Relaxed structures: amorphous SiO2/HfO2 with an oxide layer of 75% Nb and 25% Ra

Each slab has the added oxide between SiO2 below and HfO2 above. Learned potentials melted, quenched and relaxed it. DFT then relaxed only its middle, for up to 12 steps.

A slab (Hf24Nb6O113Ra2Si24), relaxed in r2SCAN:
169
Lattice="10.5 0 0 0 10.5 0 0 0 30" pbc="T T F"
O 8.751 1.072 5.275
O 0.899 1.515 5.391
O 9.747 3.645 5.482
O 7.981 8.925 5.552
O 6.188 0.344 5.752
O 3.649 1.097 5.806
O 9.071 6.394 5.758
Si 9.928 2.061 5.862
Si 7.746 10.481 5.992
O 7.373 4.471 6.131
Si 8.949 4.845 6.264
Si 2.13 1.106 6.39
Si 8.864 7.868 6.434
O 10.311 8.581 6.513
Si 5.07 1.144 6.605
O 5.533 2.681 6.771
O 1.906 10.106 6.966
Si 6.373 3.944 7.281
O 9.815 1.931 7.491
O 2.064 2.247 7.523
O 8.029 0.079 7.597
O 5.334 5.141 7.622
Si 0.784 9.171 7.65
O 9.45 4.824 7.821
O 8.181 7.773 7.919
O 4.922 0.519 8.105
O 1.421 7.861 8.335
Si 9.256 0.728 8.43
O 7.304 3.575 8.575
O 10.433 10.126 8.662
O 3.167 4.187 8.772
Si 4.35 5.271 8.891
Si 2.384 2.801 8.986
O 3.718 6.763 8.97
Si 8.457 4.618 9.105
Si 4.026 0.195 9.427
Si 2.572 7.785 9.479
O 3.084 9.347 9.475
Si 8.198 7.604 9.566
O 3.235 1.583 9.739
O 7.883 6.029 9.676
O 8.757 1.363 9.799
O 1.028 2.96 9.783
O 6.975 8.516 10.105
O 5.249 5.085 10.224
O 9.249 4.063 10.355
O 5.095 10.249 10.567
O 9.382 8.044 10.665
O 1.954 7.172 10.859
Si 0.139 3.567 10.973
Si 5.744 8.856 11.047
O 4.85 7.532 11.248
Si 8.871 1.432 11.409
O 0.978 4.765 11.595
Si 4.949 5.923 11.578
O 9.09 10.42 11.84
O 10.142 2.33 11.905
O 7.462 1.95 12.004
Si 1.977 5.97 11.991
O 3.501 5.417 12.051
Si 9.597 8.929 12.061
O 0.641 9.054 12.579
O 6.024 9.292 12.622
O 6.074 5.679 12.682
O 3.257 9.785 12.969
O 5.106 1.223 13.1
O 8.759 5.115 13.341
O 8.611 8.468 13.304
Si 6.609 1.828 13.374
Si 4.764 10.171 13.393
O 1.592 6.364 13.475
Si 1.764 9.535 13.666
O 6.591 3.277 14.091
Nb 7.252 5.123 14.102
O 7.249 0.683 14.346
O 1.43 0.467 14.405
Nb 7.142 8.831 14.492
O 1.99 8.444 14.833
O 5.206 9.536 14.836
O 6.874 7.078 14.886
O 9.407 1.739 15.214
Nb 1.55 6.518 15.434
O 3.896 2.181 15.571
O 2.22 4.609 15.741
O 10.339 6.462 15.703
Nb 0.46 1.063 16.006
O 7.775 4.765 16.114
O 7.793 9.468 16.132
Hf 7.882 1.013 16.31
Nb 3.306 3.396 16.639
O 0.284 9.917 16.553
O 4.954 4.558 16.695
Ra 3.296 9.643 16.795
O 6.412 2.205 17.077
O 2.228 7.082 17.141
O 1.827 1.926 17.251
Nb 6.62 4.189 17.378
O 9.379 1.29 17.631
Ra 9.155 7.487 17.845
O 3.797 3.109 18.695
O 6.779 5.606 18.755
O 6.883 8.417 18.93
O 0.804 8.709 18.945
O 7.427 3.244 19.029
O 3.877 0.608 19.134
O 0.529 5.724 19.08
O 3.862 8.386 19.055
O 7.261 0.627 19.214
O 3.833 5.857 19.172
Hf 2.059 7.063 19.281
Hf 5.578 1.776 19.442
Hf 2.158 1.944 19.396
O 0.316 2.78 19.35
Hf 8.979 1.904 19.53
Hf 5.458 7.186 19.529
Hf 0.3 4.511 20.627
Hf 3.842 4.528 20.645
O 9.032 8.547 20.636
Hf 7.313 9.557 20.574
O 5.534 3.32 20.703
Hf 7.419 4.626 20.665
Hf 0.318 9.402 20.734
Hf 3.764 9.66 20.674
O 2.241 3.308 20.825
O 1.919 0.518 20.864
O 9.28 0.54 20.968
O 8.988 3.329 20.974
O 2.145 8.42 21.029
O 5.52 0.602 21.09
O 2.079 5.801 21.109
O 9.033 5.788 21.055
O 5.639 5.858 21.121
O 5.508 8.537 21.051
O 0.333 4.702 22.762
O 3.825 4.694 22.759
O 7.326 4.696 22.757
O 3.826 9.946 22.754
O 7.33 9.945 22.755
O 0.325 9.951 22.756
O 0.328 1.979 22.948
O 3.828 1.972 22.951
O 7.329 1.972 22.95
O 0.329 7.227 22.95
O 3.828 7.221 22.953
O 7.329 7.221 22.951
Hf 2.076 0.861 23.237
Hf 5.577 0.859 23.238
Hf 9.08 0.859 23.24
Hf 2.078 6.109 23.245
Hf 5.578 6.108 23.242
Hf 9.08 6.11 23.241
Hf 0.329 3.445 24.342
Hf 3.827 3.443 24.342
Hf 7.329 3.443 24.34
Hf 0.329 8.697 24.34
Hf 3.829 8.695 24.339
Hf 7.33 8.694 24.34
O 2.078 4.738 24.721
O 5.576 4.736 24.715
O 9.075 4.737 24.712
O 2.076 9.989 24.709
O 5.578 9.987 24.711
O 9.076 9.988 24.715
O 2.076 2.295 24.766
O 5.579 2.295 24.765
O 9.08 2.296 24.768
O 2.078 7.549 24.769
O 5.579 7.546 24.765
O 9.08 7.546 24.768

A slab (Hf24Nb6O113Ra2Si24), relaxed in r2SCAN:
169
Lattice="10.5 0 0 0 10.5 0 0 0 31" pbc="T T F"
O 8.5 3.417 5.403
O 6.526 1.433 5.921
Si 7.221 2.867 6.322
O 3.839 0.305 6.491
O 5.876 3.805 6.535
Si 9.366 3.855 6.792
Si 5.399 0.698 6.887
O 9.153 5.465 6.944
O 0.466 3.497 7.012
O 6.089 9.77 7.155
O 1.533 9.385 7.342
Si 2.679 0.043 7.638
O 3.312 3.668 7.635
O 8.234 2.994 7.674
O 7.688 7.738 7.733
Si 4.943 3.433 7.846
O 1.906 1.447 7.87
Si 1.785 3.06 7.937
O 5.182 1.82 8.078
Si 8.811 6.591 8.065
O 10.291 7.312 8.258
Si 6.584 8.789 8.322
Si 1.046 8.331 8.521
O 5.242 8.067 8.945
O 5.672 4.279 9.025
O 2.461 7.602 8.964
O 3.459 9.999 8.984
O 8.081 5.749 9.263
O 1.367 3.552 9.433
O 7.314 9.8 9.371
Si 3.756 8.474 9.516
O 0.505 9.265 9.735
Si 6.762 5.046 9.941
O 0.589 1.252 10.763
Si 1.31 2.73 10.883
O 5.924 6.099 10.878
O 7.359 3.979 11.006
Si 7.565 10.074 10.99
Si 0.221 10.161 11.016
O 3.853 8.376 11.084
O 9.144 9.752 11.309
O 7.491 1.072 11.65
O 2.805 2.666 11.557
O 0.363 3.622 11.843
O 6.339 9.276 11.78
O 1.281 9.596 12.101
Si 4.862 8.777 12.285
O 4.181 4.796 12.442
Si 5.374 5.883 12.408
Si 7.785 4.408 12.499
O 9.085 5.357 12.506
O 1.111 6.165 12.642
Si 0.119 4.894 12.793
Si 3.506 3.361 12.893
O 5.042 7.343 13.047
O 3.91 9.876 13.059
Si 7.926 1.482 13.173
O 6.624 5.261 13.258
O 8.046 3.086 13.361
Si 2.291 9.714 13.359
O 9.44 0.971 13.525
O 4.658 2.414 13.561
O 2.347 3.637 13.935
O 1.59 0.412 14.204
O 6.753 0.978 14.19
O 2.234 8.332 14.191
O 0.172 4.721 14.427
Nb 1.419 6.67 14.515
Si 0.07 0.758 14.699
Si 5.431 1.758 14.846
O 0.006 7.19 15.448
O 0.27 2.078 15.602
O 9.921 10.049 15.561
Nb 1.413 3.619 15.745
O 2.59 5.821 15.736
O 4.544 0.835 15.834
O 6.078 2.987 15.784
Ra 8.375 5.375 16.121
O 3.133 3.373 16.533
O 7.546 8.267 16.849
Nb 8.442 9.911 16.774
O 7.3 0.828 16.938
O 5.318 6.295 16.934
O 0.561 4.514 17.015
O 4.658 8.8 17
Nb 3.973 5.039 17.195
Nb 6.437 2.57 17.649
Nb 4.2 10.443 17.645
O 8.035 3.285 18.131
Ra 0.872 7.299 18.081
O 5.281 4.063 18.267
Hf 6.084 7.861 18.258
O 9.284 9.918 18.324
O 2.472 10.316 18.272
O 5.189 1.433 18.477
O 2.862 5.42 18.576
O 8.991 5.858 18.571
O 5.305 9.52 19.189
O 5.922 6.454 19.684
O 7.549 8.411 19.786
O 0.101 3.374 20.023
Hf 8.906 4.585 19.973
O 2.95 8.201 19.964
O 0.131 0.614 20.166
O 3.612 3.223 20.187
O 0.079 8.631 20.245
O 6.972 0.486 20.348
Hf 1.898 4.399 20.296
O 7.007 3.728 20.394
Hf 1.857 9.943 20.399
Hf 8.878 9.967 20.405
O 3.796 0.261 20.582
Hf 5.147 4.713 20.588
O 0.638 5.931 20.57
Si 5.431 10.307 20.733
O 3.271 5.614 21.164
O 8.658 6.145 21.395
Hf 7.049 7.351 21.471
Hf 3.678 7.473 21.619
Hf 0.069 2.049 21.657
Hf 7.167 2.155 21.74
Hf 10.397 7.346 21.718
O 5.409 8.89 21.746
Hf 3.611 1.961 21.772
O 1.84 0.903 21.921
O 8.844 0.934 21.89
O 5.441 0.959 22.044
O 5.475 6.228 22.041
O 8.913 3.429 22.124
O 1.793 3.459 22.11
O 8.758 8.683 22.111
O 5.271 3.448 22.197
O 1.837 8.525 22.169
O 0.092 2.323 23.801
O 3.59 2.315 23.803
O 7.086 2.319 23.805
O 0.091 7.573 23.802
O 3.591 7.567 23.794
O 7.091 7.571 23.798
O 0.09 4.85 23.999
O 3.591 4.841 23.99
O 7.092 4.846 23.993
O 0.092 10.099 23.988
O 3.592 10.094 23.996
O 7.093 10.098 23.991
Hf 1.838 3.731 24.285
Hf 5.341 3.726 24.284
Hf 8.842 3.733 24.286
Hf 1.841 8.981 24.28
Hf 5.343 8.98 24.28
Hf 8.842 8.982 24.281
Hf 0.093 1.066 25.383
Hf 3.592 1.064 25.387
Hf 7.092 1.064 25.386
Hf 0.092 6.32 25.387
Hf 3.592 6.314 25.378
Hf 7.092 6.317 25.381
O 1.837 2.358 25.759
O 5.337 2.359 25.763
O 8.843 2.358 25.756
O 1.843 5.169 25.81
O 5.341 5.168 25.804
O 8.839 5.17 25.815
O 1.843 7.61 25.753
O 5.34 7.609 25.752
O 8.841 7.611 25.754
O 1.84 10.416 25.809
O 5.344 10.417 25.808
O 8.842 10.416 25.809

A slab (Hf24Nb6O113Ra2Si24), relaxed in r2SCAN:
169
Lattice="10.5 0 0 0 10.5 0 0 0 30" pbc="T T F"
O 8.848 3.365 5.336
O 1.021 2.878 5.357
O 9.662 0.844 5.487
O 3.728 3.622 5.522
O 1.872 5.429 5.543
O 8.934 8.699 5.484
O 8.555 5.945 5.566
O 5.6 1.878 5.825
O 6.349 4.383 5.818
Si 10.038 2.383 5.876
Si 2.183 3.877 5.952
Si 7.954 4.515 6.083
O 3.03 7.819 6.171
Si 8.817 10.15 6.219
Si 5.149 3.364 6.27
Si 9.135 7.288 6.285
O 4.617 9.996 6.339
O 7.244 10.468 6.335
Si 1.817 6.752 6.498
O 0.26 7.228 6.463
Si 5.798 0.552 6.715
Si 4.233 8.568 7.005
O 5.679 7.827 7.2
O 10.024 2.492 7.504
O 2.139 3.711 7.573
O 8.223 7.359 7.644
O 8.171 4.303 7.698
O 9.385 9.998 7.72
O 4.959 3.397 7.898
O 2.187 6.271 8.01
O 5.723 0.973 8.297
Si 9.48 3.697 8.446
Si 6.803 7.678 8.37
O 0.044 4.913 8.549
O 3.749 8.803 8.52
O 1.15 9.013 8.517
O 3.115 0.904 8.6
Si 1.66 4.864 8.605
Si 4.486 1.95 8.734
Si 10.202 9.527 9.001
Si 2.607 9.825 9.013
O 6.806 8.938 9.437
O 6.42 6.604 9.559
O 8.978 3.206 9.923
O 10.478 0.305 10.009
O 9.627 8.355 9.992
O 2.183 4.789 10.106
O 4.502 2.451 10.256
Si 6.446 7.852 10.647
O 2.698 9.702 10.609
O 5.063 8.109 11.398
Si 9.29 3.301 11.521
Si 1.593 4.269 11.514
Si 10.372 0.425 11.632
O 2.153 2.744 11.579
O 0.01 4.36 11.617
Si 9.183 8.295 11.563
Si 3.755 2.443 11.682
O 7.685 7.724 11.673
O 9.814 1.862 12.051
O 9.294 9.819 12.136
Si 2.786 10.211 12.121
O 3.839 0.94 12.281
O 1.259 0.153 12.431
O 4.378 3.662 12.57
O 8.219 3.764 12.642
O 10.121 7.426 12.582
O 2.177 5.12 12.741
Si 4.696 7.97 12.983
O 3.31 9.002 13.127
O 4.346 6.373 13.211
Si 3.672 4.936 13.359
O 5.813 8.386 13.965
Nb 10.325 7.836 14.47
Nb 8.016 3.625 14.616
O 0.928 9.275 14.78
O 2.614 1.316 14.912
O 3.537 4.439 14.887
O 7.699 1.965 15.125
O 8.836 8.488 15.066
O 6.73 4.685 15.158
Nb 2.882 9.454 15.511
Nb 3.292 2.742 15.776
O 0.16 6.432 15.767
O 3.132 7.733 15.753
O 4.655 10.012 15.776
O 9.455 3.954 16.033
Ra 5.903 7.288 16.198
Ra 9.816 0.507 16.334
O 4.883 2.253 16.533
O 2.111 3.105 17.15
O 2.173 10.048 17.127
Nb 9.908 5.393 17.15
Hf 5.496 0.444 17.311
O 7.298 10.128 17.296
O 8.397 6.425 17.5
O 0.841 5.33 18.447
O 4.67 9.721 18.661
O 4.261 7.278 18.769
O 1.208 1.236 18.949
O 9.449 8.704 18.943
O 8.971 1.316 19.019
O 3.783 1.444 18.981
O 6.437 1.412 18.963
O 9.001 4.542 18.985
O 6.498 4.715 19.013
O 3.546 4.65 19.069
O 6.875 8.018 19.067
Hf 2.528 10.149 19.142
Hf 2.464 2.919 19.159
O 1.691 8.287 19.16
Hf 2.559 6.472 19.313
Hf 7.86 9.928 19.268
Nb 7.584 6.295 19.427
Hf 7.653 2.95 19.497
Hf 5.108 8.279 20.332
Hf 10.374 1.262 20.525
O 0.971 3.183 20.523
Hf 0.088 8.412 20.528
Hf 5.101 1.145 20.563
Hf 4.97 4.686 20.562
Hf 10.355 4.82 20.552
O 6.363 9.965 20.706
O 6.201 6.419 20.789
O 8.872 6.448 20.84
O 0.967 6.46 20.778
O 1.107 10.116 20.782
O 6.219 2.99 20.884
O 3.688 2.969 21.002
O 8.963 3.001 21.026
O 3.658 6.458 21.041
O 3.748 9.957 20.96
O 9.065 10.083 21.02
O 10.105 1.252 22.643
O 10.105 4.747 22.646
O 10.105 8.253 22.644
O 4.857 1.255 22.662
O 4.855 4.754 22.661
O 4.858 8.249 22.661
O 7.576 1.248 22.846
O 2.329 1.251 22.849
O 7.576 4.75 22.84
O 7.577 8.248 22.837
O 2.331 4.748 22.852
O 2.332 8.253 22.851
Hf 3.447 2.999 23.148
Hf 8.694 3 23.124
Hf 3.448 6.501 23.145
Hf 8.696 6.499 23.124
Hf 3.446 10.002 23.144
Hf 8.694 9.999 23.123
Hf 0.853 1.249 24.232
Hf 6.112 1.247 24.244
Hf 0.857 4.746 24.234
Hf 6.113 4.749 24.241
Hf 0.857 8.25 24.232
Hf 6.114 8.246 24.239
O 4.818 3.003 24.621
O 10.062 2.999 24.599
O 4.817 6.501 24.621
O 10.063 6.5 24.599
O 4.817 10.002 24.616
O 10.061 10.005 24.598
O 2.005 2.997 24.669
O 7.261 3 24.657
O 2.003 6.499 24.661
O 7.261 6.499 24.655
O 2.002 10 24.665
O 7.26 9.993 24.657

A slab (Hf24Nb6O113Ra2Si24), relaxed in r2SCAN:
169
Lattice="10.5 0 0 0 10.5 0 0 0 30" pbc="T T F"
O 0.058 4.29 5.162
O 0.013 8.662 5.154
O 8.322 10.027 5.233
O 9.067 2.102 5.27
O 1.52 6.485 5.404
O 8.272 7.332 5.427
O 2.605 4.09 5.527
O 2.578 8.879 5.493
O 6.614 1.457 5.551
O 8.034 4.657 5.624
Si 9.26 3.594 5.831
Si 9.034 8.709 5.803
Si 8.101 0.973 5.906
Si 1.323 4.971 5.901
Si 1.286 8.006 5.882
O 4.821 10.1 5.917
O 4.25 2.17 6.011
O 4.728 7.453 6.048
O 4.949 4.838 6.349
Si 3.943 8.838 6.344
Si 5.319 1.043 6.407
Si 3.852 3.66 6.439
Si 8.076 6.075 6.431
Si 5.199 6.271 7.054
O 6.773 6.34 7.315
O 9.481 3.463 7.448
O 9.126 8.83 7.428
O 8.233 0.871 7.529
O 1.112 4.947 7.529
O 9.29 6.03 7.512
O 1.049 8.034 7.495
O 3.565 8.89 7.923
O 5.707 0.946 7.997
O 3.523 3.583 7.999
Si 10.117 4.784 8.152
O 0.295 10.256 8.304
Si 10.39 8.672 8.43
O 4.507 6.543 8.501
Si 7.152 0.854 8.748
O 1.491 1.993 8.776
Si 3.766 7.816 9.11
Si 2.655 3.065 9.255
Si 0.8 0.712 9.448
O 7.77 10.08 9.649
O 9.86 4.906 9.718
O 2.28 7.538 9.674
O 7.502 1.896 9.989
O 2.139 4.365 10.06
O 10.47 8.337 10.079
O 1.779 10.226 10.339
O 10.059 1.135 10.389
O 3.557 2.277 10.41
O 4.519 8.194 10.517
Si 8.513 0.718 10.616
Si 1.55 8.643 10.602
Si 2.124 5.028 11.539
O 3.459 6.004 11.73
Si 3.786 7.592 11.868
Si 3.41 2.272 12.008
O 0.79 5.696 12.012
Ra 8.741 6.177 11.953
O 8.477 0.212 12.121
O 2.339 8.422 12.05
O 2.669 0.918 12.502
O 2.54 3.654 12.539
O 4.629 2.552 13.019
O 4.859 7.846 13.047
O 7.273 8.915 13.456
O 0.126 9.895 13.577
Nb 8.694 10.156 13.913
Nb 1.821 0.102 14.012
Si 6.073 8.011 14.117
O 8.416 1.467 14.343
O 6.873 6.578 14.338
Nb 3.752 3.736 14.401
O 4.612 5.192 14.419
O 1.632 1.646 14.991
O 2.834 9.505 15.031
O 7.917 4.006 15.236
O 5.48 8.679 15.419
O 9.027 9.276 15.544
Si 8.2 2.467 15.609
O 4.599 2.758 15.747
O 2.269 4.194 15.716
O 9.432 6.494 15.704
Nb 7.718 5.897 15.971
O 6.936 1.697 16.338
O 9.583 2.364 16.448
O 1.676 7.245 16.39
Nb 0.06 8.197 16.543
Hf 0.993 2.79 16.62
Si 5.344 1.743 16.737
Hf 3.989 8.882 16.71
O 4.617 0.339 16.77
O 7.173 7.373 16.939
O 0.808 9.957 16.954
O 4.247 6.821 17.126
Hf 2.575 5.644 17.239
O 6.845 4.978 17.612
O 0.794 4.387 17.804
Ra 7.72 9.929 17.924
O 1.953 1.862 18.093
O 10.024 7.971 18.185
O 5.29 2.355 18.252
O 5.309 8.91 18.353
Hf 5.932 6.848 18.532
O 3.702 4.471 18.602
O 2.652 8.909 18.614
Hf 1.377 0.001 18.825
O 7.951 2.098 18.893
O 1.823 6.259 18.992
O 9.914 0.421 19.32
Hf 6.679 3.671 19.268
Hf 3.532 2.51 19.44
O 9.011 5.307 19.517
O 7.404 7.753 19.597
Hf 0.406 4.901 19.76
O 3.342 0.568 19.904
O 6.046 5.467 20.043
O 4.261 7.267 19.985
O 10.424 2.982 20.174
Hf 4.586 9.406 20.187
Nb 9.079 1.744 20.332
Hf 2.058 7.801 20.276
Hf 4.045 5.23 20.541
O 5.06 3.184 20.604
Hf 8.7 6.89 20.729
O 1.171 9.602 20.688
O 2.391 3.638 20.776
O 6.177 10.26 20.771
O 0.231 6.847 20.874
O 7.598 3.265 21.116
O 2.621 6.255 21.514
O 8.339 0.8 21.885
O 3.296 9.02 21.952
O 0.3 1.31 22.108
O 0.057 4.614 22.219
O 8.235 5.647 22.298
O 4.819 4.861 22.415
O 8.408 8.477 22.354
O 5.723 8.235 22.496
Hf 1.326 3.03 22.66
Hf 6.31 3.342 22.681
Hf 1.612 10.184 22.695
O 5.615 1.42 22.836
Hf 6.752 10.081 22.763
Hf 1.218 6.291 22.917
O 0.76 8.26 23.032
O 2.639 1.58 23.187
Hf 6.89 6.764 23.443
Hf 9.31 1.265 23.606
O 7.943 2.761 23.727
O 2.254 4.486 23.666
Hf 9.098 4.573 23.823
Hf 4.098 8.4 23.899
O 6.82 4.837 24.13
O 2.801 6.814 24.125
Hf 9.483 8.544 24.064
O 10.406 2.954 24.249
Hf 4.108 5.074 24.229
O 0.131 10.316 24.216
Hf 4.225 1.171 24.269
O 10.182 6.233 24.309
O 8.132 10.222 24.271
O 2.903 9.963 24.428
O 5.416 9.981 24.389
O 4.556 3.121 24.744
O 5.187 6.787 24.662
O 7.949 7.522 24.836

A slab (Hf24Nb6O113Ra2Si24), relaxed in r2SCAN:
169
Lattice="10.5 0 0 0 10.5 0 0 0 30" pbc="T T F"
O 4.976 3.59 5.382
O 7.311 4.863 5.433
O 5.118 6.359 5.442
O 6.064 8.851 5.494
O 5.819 0.955 5.583
O 8.28 0.032 5.714
O 8.697 2.614 5.688
O 0.345 1.408 5.76
O 3.318 1.573 5.86
Si 5.746 4.946 5.898
Si 4.845 2.131 6.134
O 3.46 8.271 6.097
Si 6.719 10.214 6.119
Si 8.514 4.124 6.245
O 9.864 5.05 6.191
Si 5.002 7.804 6.172
Si 9.296 1.217 6.264
Si 1.825 1.175 6.438
O 1.703 10.051 6.444
O 1.164 7.209 6.649
Si 2.095 8.552 6.924
Si 0.31 5.913 7.223
O 5.679 4.941 7.531
O 5.481 2.404 7.644
O 1.847 2.175 7.726
O 7.958 3.794 7.742
O 5.318 7.782 7.772
O 6.62 9.999 7.756
O 9.252 0.925 7.893
O 1.253 4.799 7.955
Si 6.4 3.652 8.215
O 9.771 6.56 8.248
O 2.117 8.838 8.522
Si 1.799 3.466 8.704
Si 5.643 9.071 8.705
O 8.858 8.914 8.922
O 4.357 10.012 9.023
Si 9.088 0.007 9.188
O 3.102 3.993 9.547
Si 9.5 7.535 9.509
Si 2.869 9.758 9.646
O 6.538 3.43 9.782
O 0.801 2.847 9.878
O 2.393 0.763 10.021
O 10.422 0.271 10.056
O 7.857 0.503 10.095
O 6.124 8.391 10.064
O 0.402 7.616 10.291
Si 0.986 1.381 10.569
O 8.381 7.136 10.615
O 2.572 8.921 11.013
Si 3.41 4.229 11.135
Si 6.255 3.088 11.325
Si 7.096 7.915 11.254
O 4.711 3.405 11.543
Si 1.18 8.252 11.549
O 3.576 5.78 11.628
Si 7.55 0.406 11.679
O 6.409 1.551 11.83
O 2.279 3.623 12.084
O 7.303 9.328 12.061
O 0.889 1.424 12.211
O 7.205 4.121 12.16
O 6.493 6.775 12.222
O 0.152 9.238 12.303
O 8.753 0.854 12.642
O 1.594 7.141 12.635
Si 6.767 5.409 13.037
Si 3.047 6.541 12.975
O 4.083 7.719 13.434
Nb 10.177 0.03 13.615
Nb 1.284 2.958 13.551
O 0.065 4.132 13.552
O 5.368 4.917 13.709
O 7.833 5.714 14.225
O 2.782 5.616 14.316
O 1.326 9.837 14.622
O 0.076 1.684 14.697
Si 4.304 8.405 14.89
O 9.195 9.665 14.852
O 2.764 2.991 14.973
O 3.858 9.932 15.121
Nb 4.285 4.559 15.205
O 0.053 5.629 15.629
O 5.742 8.191 15.559
Nb 8.696 5.657 15.888
O 3.142 7.763 15.913
O 5.093 3.151 16.246
O 5.216 5.753 16.217
Nb 2.158 9.662 16.198
O 8.639 3.777 16.303
O 9.051 7.55 16.279
Hf 1.67 6.264 16.476
Hf 9.71 2.093 16.573
O 8.289 0.644 16.737
O 2.974 4.815 16.874
Nb 9.035 9.333 16.905
O 0.32 0.182 17.016
Hf 2.849 2.674 17.048
O 2.893 0.677 17.123
O 0.912 3.143 17.169
O 1.182 8.174 17.173
O 7.392 5.865 17.395
Hf 5.851 7.424 17.394
O 7.332 8.795 17.687
Ra 5.862 0.633 17.797
Hf 5.989 4.253 17.93
O 0.712 5.822 18.345
O 4.702 8.726 18.515
O 4.304 2.908 18.551
O 9.701 2.156 18.685
O 9.76 9.184 18.727
O 5.165 5.859 18.821
O 7.173 3.276 19.061
Hf 0.456 0.468 19.178
Hf 0.661 3.905 19.246
Hf 0.741 7.698 19.311
O 1.821 2.03 19.367
O 1.818 9.574 19.615
O 2.583 7.236 19.954
O 7.347 0.628 20.054
O 2.386 4.352 20.154
Hf 3.694 9.079 20.246
Hf 8.412 2.156 20.369
Hf 3.546 2.478 20.402
Hf 3.891 5.771 20.434
Ra 7.66 8.422 20.419
O 4.29 0.548 20.582
O 9.969 3.841 20.752
O 10.021 0.727 20.854
O 4.818 3.988 20.932
O 10.179 7.494 20.857
O 4.899 7.555 20.95
O 3.529 2.29 22.528
O 8.78 2.286 22.527
O 3.532 5.783 22.523
O 8.779 5.788 22.523
O 3.529 9.3 22.52
O 8.778 9.299 22.519
O 0.805 2.289 22.727
O 6.055 2.285 22.717
O 0.802 5.786 22.72
O 6.053 5.781 22.724
O 0.802 9.29 22.717
O 6.051 9.285 22.72
Hf 4.936 0.536 23.009
Hf 10.186 0.538 23.012
Hf 4.936 4.032 23.014
Hf 10.188 4.035 23.015
Hf 4.942 7.534 23.01
Hf 10.189 7.538 23.007
Hf 2.273 2.287 24.114
Hf 7.52 2.283 24.11
Hf 2.274 5.786 24.106
Hf 7.524 5.782 24.108
Hf 2.273 9.29 24.104
Hf 7.524 9.287 24.106
O 1.12 0.535 24.538
O 3.562 0.538 24.483
O 6.369 0.536 24.535
O 8.811 0.535 24.484
O 1.124 4.04 24.541
O 3.564 4.037 24.486
O 6.372 4.031 24.539
O 8.812 4.037 24.483
O 1.127 7.538 24.529
O 3.566 7.539 24.476
O 6.377 7.533 24.535
O 8.816 7.54 24.476
